Relaxed structures from a DFT study of the reaction SiH2Cl* → SiH2* + Cl* (decomposition of an adsorbed fragment; the group's Cl moves to a surface Si atom that is three or more bonds from its site, and its Si atom bonds to a surface Si atom that is two bonds from its site) at the two atoms of one dimer (Ge-SiH2Cl and Ge-Cl) on otherwise clean Si(001)-2×1

They can include metastable forms and reference structures, such as a clean host or a free molecule. Learned potentials proposed many of the starting structures, and made any amorphous part.

A slab (Cl2Ge2H36Si111), relaxed in r2SCAN+rVV10 with the first 64 atoms held:
151
Lattice="15.3748 0 0 0 15.3748 0 0 0 25" pbc="T T F"
H 1.922 0.789 6
H 5.766 0.789 6
H 9.609 0.789 6
H 13.453 0.789 6
H 1.922 3.055 6
H 5.766 3.055 6
H 9.609 3.055 6
H 13.453 3.055 6
H 1.922 4.633 6
H 5.766 4.633 6
H 9.609 4.633 6
H 13.453 4.633 6
H 1.922 6.899 6
H 5.766 6.899 6
H 9.609 6.899 6
H 13.453 6.899 6
H 1.922 8.476 6
H 5.766 8.476 6
H 9.609 8.476 6
H 13.453 8.476 6
H 1.922 10.742 6
H 5.766 10.742 6
H 9.609 10.742 6
H 13.453 10.742 6
H 1.922 12.32 6
H 5.766 12.32 6
H 9.609 12.32 6
H 13.453 12.32 6
H 1.922 14.586 6
H 5.766 14.586 6
H 9.609 14.586 6
H 13.453 14.586 6
Si 1.922 1.922 6.968
Si 5.766 1.922 6.968
Si 9.609 1.922 6.968
Si 13.453 1.922 6.968
Si 1.922 5.766 6.968
Si 5.766 5.766 6.968
Si 9.609 5.766 6.968
Si 13.453 5.766 6.968
Si 1.922 9.609 6.968
Si 5.766 9.609 6.968
Si 9.609 9.609 6.968
Si 13.453 9.609 6.968
Si 1.922 13.453 6.968
Si 5.766 13.453 6.968
Si 9.609 13.453 6.968
Si 13.453 13.453 6.968
Si 0 1.922 8.327
Si 3.844 1.922 8.327
Si 7.687 1.922 8.327
Si 11.531 1.922 8.327
Si 0 5.766 8.327
Si 3.844 5.766 8.327
Si 7.687 5.766 8.327
Si 11.531 5.766 8.327
Si 0 9.609 8.327
Si 3.844 9.609 8.327
Si 7.687 9.609 8.327
Si 11.531 9.609 8.327
Si 0 13.453 8.327
Si 3.844 13.453 8.327
Si 7.687 13.453 8.327
Si 11.531 13.453 8.327
Si 15.308 0.001 9.682
Si 3.896 3.846 9.693
Si 7.666 3.845 9.694
Si 15.348 3.842 9.689
Si 11.562 3.85 9.703
Si 3.871 7.681 9.672
Si 7.639 7.685 9.679
Si 11.572 7.673 9.667
Si 15.327 7.683 9.674
Si 3.891 11.539 9.675
Si 7.662 11.536 9.674
Si 11.602 11.544 9.664
Si 15.37 11.535 9.681
Si 3.866 15.372 9.696
Si 7.63 15.371 9.696
Si 11.53 15.368 9.703
Si 1.886 0 10.942
Si 1.909 7.687 10.926
Si 9.613 7.654 10.911
Si 9.645 11.562 10.9
Si 1.936 3.847 10.957
Si 9.607 3.867 10.998
Si 1.95 11.526 10.96
Si 9.567 15.349 10.995
Si 13.422 0.004 11.144
Si 13.463 3.836 11.143
Si 5.746 7.676 11.124
Si 13.446 7.673 11.124
Si 13.487 11.548 11.115
Si 5.774 11.554 11.116
Si 5.791 3.844 11.152
Si 5.748 15.364 11.165
Si 9.707 9.611 12.12
Si 1.916 1.918 12.278
Si 9.592 1.92 12.296
Si 1.938 5.781 12.26
Si 9.584 5.803 12.342
Si 1.976 9.591 12.265
Si 9.548 13.41 12.327
Si 1.919 13.458 12.279
Si 13.425 5.757 12.548
Si 5.747 9.623 12.471
Si 13.491 9.617 12.486
Si 13.46 13.453 12.548
Si 5.763 1.919 12.564
Si 13.444 1.92 12.567
Si 5.753 5.768 12.564
Si 5.78 13.44 12.587
Si 7.865 9.636 13.48
Si 0.123 9.571 13.749
Si 11.462 9.655 13.677
Si 0.101 1.804 13.82
Si 7.783 1.816 13.836
Si 3.732 2.019 13.813
Si 11.412 2.02 13.825
Si 3.715 5.699 13.788
Si 11.401 5.671 13.824
Si 0.095 5.805 13.763
Si 3.759 9.668 13.796
Si 3.737 13.351 13.812
Si 11.422 13.399 13.786
Si 0.105 13.572 13.821
Si 7.74 5.863 13.894
Si 7.785 13.436 13.917
Si 1.03 3.813 14.539
Si 1.041 11.563 14.534
Si 10.494 0.01 14.56
Si 8.689 3.835 14.593
Si 2.847 15.371 14.562
Si 3.188 7.682 14.947
Ge 10.852 7.725 14.938
Si 0.779 7.69 15.006
Si 8.386 11.359 14.987
Si 10.783 11.476 14.986
Ge 8.364 7.916 15.073
Si 3.24 3.86 15.235
Si 3.251 11.511 15.233
Si 0.619 0.001 15.286
Si 10.911 3.844 15.259
Si 8.29 15.348 15.258
H 0.247 7.7 16.397
H 11.361 11.444 16.36
H 6.137 9.716 16.507
Si 7.624 9.716 16.565
Cl 3.904 7.639 16.901
Cl 11.721 7.87 16.947
H 8.062 9.718 17.988

A slab (Cl2Ge2H34Si111), relaxed in r2SCAN+rVV10 with the first 64 atoms held:
149
Lattice="15.3748 0 0 0 15.3748 0 0 0 25" pbc="T T F"
H 1.922 0.789 6
H 5.766 0.789 6
H 9.609 0.789 6
H 13.453 0.789 6
H 1.922 3.055 6
H 5.766 3.055 6
H 9.609 3.055 6
H 13.453 3.055 6
H 1.922 4.633 6
H 5.766 4.633 6
H 9.609 4.633 6
H 13.453 4.633 6
H 1.922 6.899 6
H 5.766 6.899 6
H 9.609 6.899 6
H 13.453 6.899 6
H 1.922 8.476 6
H 5.766 8.476 6
H 9.609 8.476 6
H 13.453 8.476 6
H 1.922 10.742 6
H 5.766 10.742 6
H 9.609 10.742 6
H 13.453 10.742 6
H 1.922 12.32 6
H 5.766 12.32 6
H 9.609 12.32 6
H 13.453 12.32 6
H 1.922 14.586 6
H 5.766 14.586 6
H 9.609 14.586 6
H 13.453 14.586 6
Si 1.922 1.922 6.968
Si 5.766 1.922 6.968
Si 9.609 1.922 6.968
Si 13.453 1.922 6.968
Si 1.922 5.766 6.968
Si 5.766 5.766 6.968
Si 9.609 5.766 6.968
Si 13.453 5.766 6.968
Si 1.922 9.609 6.968
Si 5.766 9.609 6.968
Si 9.609 9.609 6.968
Si 13.453 9.609 6.968
Si 1.922 13.453 6.968
Si 5.766 13.453 6.968
Si 9.609 13.453 6.968
Si 13.453 13.453 6.968
Si 0 1.922 8.327
Si 3.844 1.922 8.327
Si 7.687 1.922 8.327
Si 11.531 1.922 8.327
Si 0 5.766 8.327
Si 3.844 5.766 8.327
Si 7.687 5.766 8.327
Si 11.531 5.766 8.327
Si 0 9.609 8.327
Si 3.844 9.609 8.327
Si 7.687 9.609 8.327
Si 11.531 9.609 8.327
Si 0 13.453 8.327
Si 3.844 13.453 8.327
Si 7.687 13.453 8.327
Si 11.531 13.453 8.327
Si 15.31 0.001 9.682
Si 3.897 3.846 9.691
Si 7.665 3.845 9.692
Si 11.561 3.85 9.702
Si 15.348 3.843 9.69
Si 3.864 7.681 9.675
Si 7.635 7.685 9.677
Si 11.569 7.673 9.667
Si 15.328 7.683 9.676
Si 3.895 11.539 9.674
Si 7.669 11.537 9.677
Si 11.601 11.545 9.665
Si 15.372 11.535 9.682
Si 3.868 15.372 9.694
Si 7.63 15.37 9.694
Si 11.529 15.368 9.704
Si 1.89 0.001 10.939
Si 1.903 7.687 10.938
Si 9.608 7.653 10.909
Si 9.65 11.566 10.912
Si 1.938 3.848 10.956
Si 9.605 3.868 10.996
Si 1.954 11.525 10.959
Si 9.565 15.347 10.995
Si 13.423 0.005 11.143
Si 5.791 3.843 11.149
Si 13.462 3.835 11.142
Si 5.741 7.674 11.121
Si 13.444 7.671 11.123
Si 13.488 11.55 11.113
Si 5.777 11.555 11.114
Si 5.748 15.364 11.163
Si 9.704 9.609 12.122
Si 1.915 1.918 12.274
Si 9.589 1.92 12.291
Si 1.939 5.778 12.272
Si 9.58 5.804 12.341
Si 1.979 9.593 12.277
Si 9.551 13.412 12.344
Si 1.923 13.459 12.273
Si 13.416 5.755 12.547
Si 5.745 9.622 12.465
Si 13.488 9.618 12.481
Si 13.469 13.455 12.546
Si 5.763 1.92 12.561
Si 13.443 1.919 12.566
Si 5.752 5.766 12.561
Si 5.782 13.44 12.586
Si 7.857 9.633 13.477
Si 11.466 9.649 13.678
Si 0.103 1.804 13.816
Si 7.781 1.812 13.832
Si 3.733 2.023 13.807
Si 11.407 2.017 13.818
Si 3.721 5.691 13.792
Si 11.395 5.67 13.824
Si 0.08 5.798 13.77
Si 0.11 9.576 13.756
Si 3.767 9.673 13.8
Si 3.74 13.347 13.808
Si 11.442 13.407 13.801
Si 0.114 13.572 13.817
Si 7.737 5.864 13.892
Si 7.78 13.442 13.922
Si 1.029 3.813 14.542
Si 1.043 11.562 14.538
Si 10.492 0.008 14.566
Si 8.682 3.834 14.589
Si 2.853 15.37 14.551
Si 0.804 7.689 14.949
Si 3.207 7.681 14.943
Ge 10.849 7.723 14.942
Si 10.759 11.48 14.934
Si 8.372 11.361 14.984
Ge 8.361 7.916 15.072
Si 3.242 3.856 15.241
Si 3.256 11.512 15.239
Si 0.626 0.001 15.281
Si 10.902 3.84 15.252
Si 8.284 15.352 15.266
H 6.132 9.714 16.499
Si 7.619 9.717 16.562
Cl 3.922 7.641 16.896
Cl 11.712 7.86 16.953
H 8.055 9.719 17.985

A slab (Cl2Ge2H34Si111), relaxed in r2SCAN+rVV10 with the first 64 atoms held:
149
Lattice="15.3748 0 0 0 15.3748 0 0 0 25" pbc="T T F"
H 1.922 0.789 6
H 5.766 0.789 6
H 9.609 0.789 6
H 13.453 0.789 6
H 1.922 3.055 6
H 5.766 3.055 6
H 9.609 3.055 6
H 13.453 3.055 6
H 1.922 4.633 6
H 5.766 4.633 6
H 9.609 4.633 6
H 13.453 4.633 6
H 1.922 6.899 6
H 5.766 6.899 6
H 9.609 6.899 6
H 13.453 6.899 6
H 1.922 8.476 6
H 5.766 8.476 6
H 9.609 8.476 6
H 13.453 8.476 6
H 1.922 10.742 6
H 5.766 10.742 6
H 9.609 10.742 6
H 13.453 10.742 6
H 1.922 12.32 6
H 5.766 12.32 6
H 9.609 12.32 6
H 13.453 12.32 6
H 1.922 14.586 6
H 5.766 14.586 6
H 9.609 14.586 6
H 13.453 14.586 6
Si 1.922 1.922 6.968
Si 5.766 1.922 6.968
Si 9.609 1.922 6.968
Si 13.453 1.922 6.968
Si 1.922 5.766 6.968
Si 5.766 5.766 6.968
Si 9.609 5.766 6.968
Si 13.453 5.766 6.968
Si 1.922 9.609 6.968
Si 5.766 9.609 6.968
Si 9.609 9.609 6.968
Si 13.453 9.609 6.968
Si 1.922 13.453 6.968
Si 5.766 13.453 6.968
Si 9.609 13.453 6.968
Si 13.453 13.453 6.968
Si 0 1.922 8.327
Si 3.844 1.922 8.327
Si 7.687 1.922 8.327
Si 11.531 1.922 8.327
Si 0 5.766 8.327
Si 3.844 5.766 8.327
Si 7.687 5.766 8.327
Si 11.531 5.766 8.327
Si 0 9.609 8.327
Si 3.844 9.609 8.327
Si 7.687 9.609 8.327
Si 11.531 9.609 8.327
Si 0 13.453 8.327
Si 3.844 13.453 8.327
Si 7.687 13.453 8.327
Si 11.531 13.453 8.327
Si 3.875 0.002 9.699
Si 7.648 0.002 9.702
Si 11.548 0.008 9.697
Si 15.317 0.001 9.68
Si 3.885 3.836 9.664
Si 7.656 3.843 9.669
Si 11.594 3.83 9.675
Si 15.353 3.839 9.686
Si 3.872 7.695 9.682
Si 7.648 7.69 9.685
Si 11.584 7.698 9.661
Si 15.336 7.689 9.672
Si 3.894 11.529 9.683
Si 7.65 11.528 9.687
Si 11.548 11.524 9.71
Si 15.339 11.534 9.691
Si 1.895 -0.001 10.942
Si 1.946 3.841 10.941
Si 9.625 3.815 10.906
Si 1.907 7.687 10.942
Si 9.634 7.715 10.911
Si 1.938 11.532 10.941
Si 9.596 0.021 10.994
Si 9.578 11.506 10.996
Si 13.436 0.005 11.14
Si 5.762 3.827 11.099
Si 13.475 3.827 11.141
Si 5.751 7.71 11.135
Si 13.457 7.691 11.115
Si 5.775 11.525 11.147
Si 5.764 0.002 11.168
Si 13.452 11.541 11.151
Si 9.711 5.764 12.135
Si 1.91 1.922 12.27
Si 9.586 1.961 12.328
Si 1.945 5.764 12.267
Si 1.916 9.609 12.268
Si 9.544 9.567 12.333
Si 1.914 13.452 12.27
Si 9.592 13.451 12.3
Si 5.744 5.753 12.463
Si 13.509 5.768 12.509
Si 13.47 9.604 12.534
Si 5.753 1.945 12.563
Si 13.433 1.913 12.57
Si 5.771 9.615 12.584
Si 5.761 13.442 12.565
Si 13.441 13.467 12.562
Si 7.856 5.756 13.483
Si 11.475 5.727 13.697
Si 0.096 1.81 13.81
Si 11.388 1.869 13.822
Si 3.723 2.038 13.804
Si 3.765 5.657 13.799
Si 0.132 5.871 13.796
Si 0.108 9.492 13.809
Si 11.434 9.597 13.765
Si 3.729 9.725 13.802
Si 3.728 13.341 13.807
Si 7.78 13.351 13.835
Si 0.099 13.563 13.807
Si 11.414 13.575 13.831
Si 7.747 2.04 13.886
Si 7.769 9.633 13.912
Si 2.854 0.002 14.539
Si 0.991 3.837 14.541
Si 2.866 7.686 14.527
Si 0.976 11.53 14.541
Si 8.677 0.005 14.585
Si 10.499 11.567 14.567
Si 10.826 3.857 14.952
Si 8.426 4.056 14.996
Ge 10.774 7.629 14.968
Ge 8.286 7.511 15.056
Si 10.895 0.029 15.248
Si 0.632 -0.001 15.265
Si 3.219 3.85 15.266
Si 0.644 7.677 15.265
Si 3.198 11.531 15.268
Si 8.293 11.522 15.27
H 6.155 5.646 16.546
Si 7.646 5.688 16.574
Cl 11.585 3.898 16.884
Cl 11.649 7.677 16.97
H 8.107 5.686 17.989

A slab (Cl2Ge2H34Si111), relaxed in r2SCAN+rVV10 with the first 64 atoms held:
149
Lattice="15.3748 0 0 0 15.3748 0 0 0 25" pbc="T T F"
H 1.922 0.789 6
H 5.766 0.789 6
H 9.609 0.789 6
H 13.453 0.789 6
H 1.922 3.055 6
H 5.766 3.055 6
H 9.609 3.055 6
H 13.453 3.055 6
H 1.922 4.633 6
H 5.766 4.633 6
H 9.609 4.633 6
H 13.453 4.633 6
H 1.922 6.899 6
H 5.766 6.899 6
H 9.609 6.899 6
H 13.453 6.899 6
H 1.922 8.476 6
H 5.766 8.476 6
H 9.609 8.476 6
H 13.453 8.476 6
H 1.922 10.742 6
H 5.766 10.742 6
H 9.609 10.742 6
H 13.453 10.742 6
H 1.922 12.32 6
H 5.766 12.32 6
H 9.609 12.32 6
H 13.453 12.32 6
H 1.922 14.586 6
H 5.766 14.586 6
H 9.609 14.586 6
H 13.453 14.586 6
Si 1.922 1.922 6.968
Si 5.766 1.922 6.968
Si 9.609 1.922 6.968
Si 13.453 1.922 6.968
Si 1.922 5.766 6.968
Si 5.766 5.766 6.968
Si 9.609 5.766 6.968
Si 13.453 5.766 6.968
Si 1.922 9.609 6.968
Si 5.766 9.609 6.968
Si 9.609 9.609 6.968
Si 13.453 9.609 6.968
Si 1.922 13.453 6.968
Si 5.766 13.453 6.968
Si 9.609 13.453 6.968
Si 13.453 13.453 6.968
Si 0 1.922 8.327
Si 3.844 1.922 8.327
Si 7.687 1.922 8.327
Si 11.531 1.922 8.327
Si 0 5.766 8.327
Si 3.844 5.766 8.327
Si 7.687 5.766 8.327
Si 11.531 5.766 8.327
Si 0 9.609 8.327
Si 3.844 9.609 8.327
Si 7.687 9.609 8.327
Si 11.531 9.609 8.327
Si 0 13.453 8.327
Si 3.844 13.453 8.327
Si 7.687 13.453 8.327
Si 11.531 13.453 8.327
Si 3.88 0 9.689
Si 7.656 0.012 9.712
Si 11.563 0.01 9.698
Si 15.334 -0.001 9.674
Si 3.869 3.837 9.664
Si 7.639 3.839 9.667
Si 11.597 3.829 9.674
Si 15.362 3.836 9.683
Si 3.86 7.695 9.684
Si 7.631 7.693 9.682
Si 11.588 7.699 9.662
Si 15.345 7.69 9.668
Si 3.881 11.527 9.686
Si 7.641 11.527 9.691
Si 11.55 11.525 9.715
Si 15.344 11.533 9.693
Si 9.618 3.829 10.891
Si 9.625 7.749 10.892
Si 1.909 15.37 10.937
Si 9.62 0.041 11.007
Si 1.939 3.856 10.96
Si 1.902 7.688 10.954
Si 1.931 11.519 10.958
Si 9.575 11.517 10.997
Si 5.746 3.832 11.099
Si 13.482 3.822 11.134
Si 5.739 7.71 11.136
Si 13.466 7.694 11.108
Si 5.763 11.513 11.148
Si 13.455 15.362 11.133
Si 13.455 11.526 11.154
Si 5.763 15.368 11.162
Si 9.662 5.788 12.096
Si 1.916 1.916 12.257
Si 1.946 5.772 12.287
Si 1.919 9.605 12.285
Si 9.545 9.578 12.349
Si 1.915 13.455 12.265
Si 9.592 13.467 12.304
Si 9.577 2.011 12.365
Si 5.719 1.936 12.546
Si 5.687 5.753 12.468
Si 13.558 5.764 12.487
Si 13.495 9.592 12.547
Si 13.491 1.899 12.552
Si 5.73 9.608 12.595
Si 5.741 13.434 12.556
Si 13.467 13.453 12.561
Si 7.807 5.755 13.457
Si 11.489 5.748 13.603
Si 0.133 1.807 13.815
Si 3.71 2.034 13.807
Si 3.719 5.729 13.814
Si 0.143 5.9 13.83
Si 0.121 9.461 13.838
Si 3.688 9.649 13.808
Si 11.452 9.557 13.777
Si 3.72 13.33 13.812
Si 7.759 13.333 13.827
Si 0.119 13.55 13.811
Si 11.428 13.527 13.81
Si 11.485 1.76 13.858
Si 7.702 2.014 13.877
Si 7.743 9.626 13.9
Si 10.672 3.799 14.522
Si 1.003 3.858 14.526
Si 0.989 11.502 14.53
Si 2.857 15.366 14.543
Si 10.501 11.526 14.562
Si 8.637 15.358 14.58
Si 8.358 4.032 14.971
Ge 8.25 7.497 15.04
Ge 10.734 7.579 14.956
Si 3.077 7.69 14.978
Si 3.222 3.869 15.228
Si 3.205 11.5 15.233
Si 10.868 15.332 15.247
Si 0.652 7.678 15.331
Si 8.295 11.508 15.256
Si 0.635 15.364 15.272
H 6.213 5.571 16.641
Si 7.694 5.685 16.587
Cl 4.026 7.726 16.847
Cl 11.608 7.446 16.955
H 8.263 5.659 17.961

A slab (Cl2Ge2H34Si111), relaxed in r2SCAN+rVV10 with the first 64 atoms held:
149
Lattice="15.3748 0 0 0 15.3748 0 0 0 25" pbc="T T F"
H 1.922 0.789 6
H 5.766 0.789 6
H 9.609 0.789 6
H 13.453 0.789 6
H 1.922 3.055 6
H 5.766 3.055 6
H 9.609 3.055 6
H 13.453 3.055 6
H 1.922 4.633 6
H 5.766 4.633 6
H 9.609 4.633 6
H 13.453 4.633 6
H 1.922 6.899 6
H 5.766 6.899 6
H 9.609 6.899 6
H 13.453 6.899 6
H 1.922 8.476 6
H 5.766 8.476 6
H 9.609 8.476 6
H 13.453 8.476 6
H 1.922 10.742 6
H 5.766 10.742 6
H 9.609 10.742 6
H 13.453 10.742 6
H 1.922 12.32 6
H 5.766 12.32 6
H 9.609 12.32 6
H 13.453 12.32 6
H 1.922 14.586 6
H 5.766 14.586 6
H 9.609 14.586 6
H 13.453 14.586 6
Si 1.922 1.922 6.968
Si 5.766 1.922 6.968
Si 9.609 1.922 6.968
Si 13.453 1.922 6.968
Si 1.922 5.766 6.968
Si 5.766 5.766 6.968
Si 9.609 5.766 6.968
Si 13.453 5.766 6.968
Si 1.922 9.609 6.968
Si 5.766 9.609 6.968
Si 9.609 9.609 6.968
Si 13.453 9.609 6.968
Si 1.922 13.453 6.968
Si 5.766 13.453 6.968
Si 9.609 13.453 6.968
Si 13.453 13.453 6.968
Si 0 1.922 8.327
Si 3.844 1.922 8.327
Si 7.687 1.922 8.327
Si 11.531 1.922 8.327
Si 0 5.766 8.327
Si 3.844 5.766 8.327
Si 7.687 5.766 8.327
Si 11.531 5.766 8.327
Si 0 9.609 8.327
Si 3.844 9.609 8.327
Si 7.687 9.609 8.327
Si 11.531 9.609 8.327
Si 0 13.453 8.327
Si 3.844 13.453 8.327
Si 7.687 13.453 8.327
Si 11.531 13.453 8.327
Si 3.876 0.003 9.694
Si 7.662 0.012 9.717
Si 11.546 0.01 9.707
Si 3.884 3.836 9.662
Si 7.65 3.839 9.666
Si 11.593 3.829 9.671
Si 15.358 3.836 9.677
Si 3.861 7.695 9.679
Si 7.636 7.691 9.678
Si 11.571 7.7 9.668
Si 15.328 7.692 9.672
Si 3.899 11.528 9.683
Si 7.662 11.527 9.688
Si 11.562 11.524 9.708
Si 15.343 11.532 9.691
Si 15.318 15.373 9.682
Si 1.945 3.842 10.939
Si 9.622 3.821 10.899
Si 1.899 7.692 10.943
Si 9.611 7.757 10.911
Si 1.944 11.531 10.941
Si 1.899 15.368 10.941
Si 9.61 0.025 11.036
Si 9.596 11.51 10.989
Si 5.76 3.827 11.1
Si 13.482 3.821 11.125
Si 5.739 7.713 11.123
Si 13.449 7.711 11.118
Si 5.783 11.522 11.141
Si 13.436 15.35 11.147
Si 13.464 11.529 11.155
Si 5.762 15.372 11.162
Si 9.665 5.784 12.092
Si 1.918 1.919 12.26
Si 1.937 5.765 12.263
Si 1.915 9.612 12.274
Si 1.921 13.45 12.275
Si 9.643 13.437 12.31
Si 9.57 2.006 12.38
Si 9.59 9.59 12.355
Si 13.48 1.904 12.547
Si 5.723 5.758 12.455
Si 13.529 5.764 12.473
Si 5.738 1.938 12.559
Si 5.771 9.611 12.577
Si 13.432 9.607 12.564
Si 5.763 13.438 12.555
Si 13.425 13.441 12.581
Si 7.83 5.767 13.474
Si 11.479 5.773 13.612
Si 0.12 1.799 13.813
Si 3.716 2.032 13.805
Si 3.752 5.66 13.796
Si 0.127 5.872 13.798
Si 0.094 9.498 13.805
Si 3.734 9.726 13.805
Si 11.41 9.741 13.826
Si 3.738 13.333 13.812
Si 7.798 13.366 13.79
Si 0.098 13.547 13.802
Si 11.488 1.807 13.869
Si 7.709 2.026 13.914
Si 7.773 9.594 13.889
Si 11.401 13.325 13.854
Si 0.992 3.838 14.536
Si 2.859 7.692 14.526
Si 0.985 11.522 14.545
Si 2.857 15.364 14.541
Si 8.648 0.002 14.596
Si 10.673 3.837 14.564
Ge 10.826 7.666 14.925
Si 8.351 4.054 14.998
Ge 8.339 7.505 15.037
Si 8.566 11.501 15.062
Si 10.878 15.29 15.088
Si 3.218 3.85 15.262
Si 0.637 7.684 15.26
Si 3.21 11.526 15.277
Si 10.972 11.512 15.334
Si 0.634 15.356 15.264
H 6.214 5.67 16.622
Si 7.703 5.738 16.592
Cl 11.645 7.411 16.944
Cl 7.602 11.581 16.915
H 8.224 5.708 17.985

A slab (Cl2Ge2H34Si111), relaxed in r2SCAN+rVV10 with the first 64 atoms held:
149
Lattice="15.3748 0 0 0 15.3748 0 0 0 25" pbc="T T F"
H 1.922 0.789 6
H 5.766 0.789 6
H 9.609 0.789 6
H 13.453 0.789 6
H 1.922 3.055 6
H 5.766 3.055 6
H 9.609 3.055 6
H 13.453 3.055 6
H 1.922 4.633 6
H 5.766 4.633 6
H 9.609 4.633 6
H 13.453 4.633 6
H 1.922 6.899 6
H 5.766 6.899 6
H 9.609 6.899 6
H 13.453 6.899 6
H 1.922 8.476 6
H 5.766 8.476 6
H 9.609 8.476 6
H 13.453 8.476 6
H 1.922 10.742 6
H 5.766 10.742 6
H 9.609 10.742 6
H 13.453 10.742 6
H 1.922 12.32 6
H 5.766 12.32 6
H 9.609 12.32 6
H 13.453 12.32 6
H 1.922 14.586 6
H 5.766 14.586 6
H 9.609 14.586 6
H 13.453 14.586 6
Si 1.922 1.922 6.968
Si 5.766 1.922 6.968
Si 9.609 1.922 6.968
Si 13.453 1.922 6.968
Si 1.922 5.766 6.968
Si 5.766 5.766 6.968
Si 9.609 5.766 6.968
Si 13.453 5.766 6.968
Si 1.922 9.609 6.968
Si 5.766 9.609 6.968
Si 9.609 9.609 6.968
Si 13.453 9.609 6.968
Si 1.922 13.453 6.968
Si 5.766 13.453 6.968
Si 9.609 13.453 6.968
Si 13.453 13.453 6.968
Si 0 1.922 8.327
Si 3.844 1.922 8.327
Si 7.687 1.922 8.327
Si 11.531 1.922 8.327
Si 0 5.766 8.327
Si 3.844 5.766 8.327
Si 7.687 5.766 8.327
Si 11.531 5.766 8.327
Si 0 9.609 8.327
Si 3.844 9.609 8.327
Si 7.687 9.609 8.327
Si 11.531 9.609 8.327
Si 0 13.453 8.327
Si 3.844 13.453 8.327
Si 7.687 13.453 8.327
Si 11.531 13.453 8.327
Si 3.866 0.002 9.696
Si 7.627 0.004 9.695
Si 11.528 0.007 9.701
Si 15.31 -0.001 9.68
Si 3.898 3.835 9.669
Si 7.665 3.84 9.674
Si 11.606 3.832 9.667
Si 15.367 3.84 9.679
Si 3.86 7.694 9.679
Si 7.638 7.688 9.68
Si 11.573 7.701 9.668
Si 15.323 7.691 9.678
Si 3.904 11.53 9.688
Si 7.668 11.53 9.695
Si 11.566 11.523 9.705
Si 15.348 11.532 9.688
Si 1.956 3.842 10.942
Si 9.647 3.819 10.903
Si 1.898 7.688 10.943
Si 9.614 7.718 10.913
Si 1.945 11.531 10.941
Si 1.888 15.373 10.942
Si 9.563 0.027 10.992
Si 9.609 11.511 10.996
Si 5.775 3.818 11.114
Si 13.491 3.836 11.123
Si 5.739 7.702 11.122
Si 13.442 7.699 11.131
Si 13.468 11.53 11.149
Si 13.421 15.37 11.137
Si 5.746 0.008 11.166
Si 5.792 11.532 11.153
Si 9.712 5.765 12.134
Si 1.914 1.92 12.269
Si 9.538 1.969 12.322
Si 1.945 5.764 12.269
Si 1.91 9.611 12.27
Si 9.584 9.573 12.336
Si 1.911 13.452 12.271
Si 9.59 13.459 12.298
Si 13.461 1.92 12.537
Si 5.744 5.755 12.465
Si 13.508 5.762 12.509
Si 5.771 1.934 12.586
Si 5.754 9.605 12.567
Si 13.442 9.611 12.562
Si 5.759 13.453 12.568
Si 13.442 13.456 12.557
Si 7.858 5.74 13.482
Si 11.474 5.728 13.698
Si 0.102 1.811 13.81
Si 3.727 2.03 13.804
Si 11.419 1.962 13.769
Si 3.765 5.657 13.801
Si 0.129 5.87 13.797
Si 0.097 9.496 13.811
Si 3.723 9.723 13.804
Si 11.404 9.7 13.81
Si 3.723 13.346 13.809
Si 11.415 13.357 13.824
Si 0.095 13.555 13.809
Si 7.78 13.561 13.838
Si 7.774 1.933 13.913
Si 7.745 9.517 13.894
Si 2.839 0.003 14.542
Si 0.995 3.839 14.54
Si 2.861 7.682 14.529
Si 0.979 11.526 14.544
Si 8.699 11.544 14.589
Si 10.486 15.36 14.563
Si 10.764 3.883 14.96
Si 8.364 4.012 14.984
Ge 10.854 7.664 14.953
Ge 8.369 7.46 15.07
Si 10.919 11.526 15.246
Si 8.28 0.028 15.263
Si 3.221 3.846 15.262
Si 0.64 7.679 15.263
Si 3.203 11.532 15.27
Si 0.616 15.371 15.268
H 6.152 5.681 16.543
Si 7.643 5.665 16.575
Cl 11.547 3.86 16.882
Cl 11.689 7.632 16.972
H 8.099 5.655 17.991
